Relaxed crystal structures

InAl11O17 (P63/mmc), relaxed in HSE06:
{"group": "P6_3/mmc", "cell": {"a": 5.593, "c": 22.856}, "sites": [["In", "2c", "1/3", "2/3", 0.25], ["Al", "2a", 0, 0, 0], ["Al", "4f", "1/3", "2/3", 0.5248], ["Al", "4f", "1/3", "2/3", 0.6752], ["Al", "12k", 0.1673, 0.3346, 0.1051], ["O", "2d", "1/3", "2/3", 0.75], ["O", "4e", 0, 0, 0.1393], ["O", "4f", "1/3", "2/3", 0.0547], ["O", "12k", 0.157, 0.314, 0.549], ["O", "12k", 0.4985, 0.997, 0.1435]]}

Ga2Si2O7 (P21/c), relaxed in HSE06:
{"group": "P2_1/c", "cell": {"a": 4.744, "b": 9.425, "c": 5.563, "beta": 102.5}, "sites": [["Ga", "4e", 0.3478, 0.1838, 0.6484], ["Si", "4e", 0.1516, 0.6006, 0.3322], ["O", "2a", 0, 0, 0], ["O", "4e", 0.1039, 0.2076, 0.3106], ["O", "4e", 0.2984, 0.5064, 0.1547], ["O", "4e", 0.404, 0.7022, 0.4986]]}

Ga2Si2O7 (P-1), relaxed in HSE06:
{"group": "P-1", "cell": {"a": 4.97, "b": 5.572, "c": 4.756, "alpha": 102.84, "beta": 104, "gamma": 98.24}, "sites": [["Ga", "2i", 0.6298, 0.2753, 0.0417], ["Si", "2i", 0.1997, 0.2052, 0.409], ["O", "1b", 0, 0, 0.5], ["O", "2i", 0.4179, 0.3881, 0.7273], ["O", "2i", 0.0088, 0.3476, 0.2101], ["O", "2i", 0.3997, 0.077, 0.2132]]}

MgCdO2 (R-3m), relaxed in HSE06:
{"group": "R-3m", "cell": {"a": 3.141, "c": 15.673}, "sites": [["Mg", "3a", 0, 0, 0], ["Cd", "3b", 0, 0, 0.5], ["O", "6c", 0, 0, 0.26]]}

KLaTe2 (R-3m), relaxed in HSE06:
{"group": "R-3m", "cell": {"a": 4.705, "c": 24.593}, "sites": [["K", "3a", 0, 0, 0], ["La", "3b", 0, 0, 0.5], ["Te", "6c", 0, 0, 0.2389]]}

Sm2MoO6 (C2/c), relaxed in HSE06:
{"group": "C2/c", "cell": {"a": 16.625, "b": 11.293, "c": 5.467, "beta": 108.38}, "sites": [["Sm", "4e", 0, 0.1092, 0.25], ["Sm", "4e", 0, 0.634, 0.25], ["Sm", "8f", 0.1701, 0.1164, 0.8792], ["Mo", "8f", 0.1534, 0.3579, 0.4418], ["O", "8f", 0.0737, 0.2375, 0.5858], ["O", "8f", 0.0807, 0.465, 0.4825], ["O", "8f", 0.0925, 0.0173, 0.0783], ["O", "8f", 0.1067, 0.2803, 0.1444], ["O", "8f", 0.2261, 0.299, 0.7358], ["O", "8f", 0.2319, 0.4439, 0.3655]]}
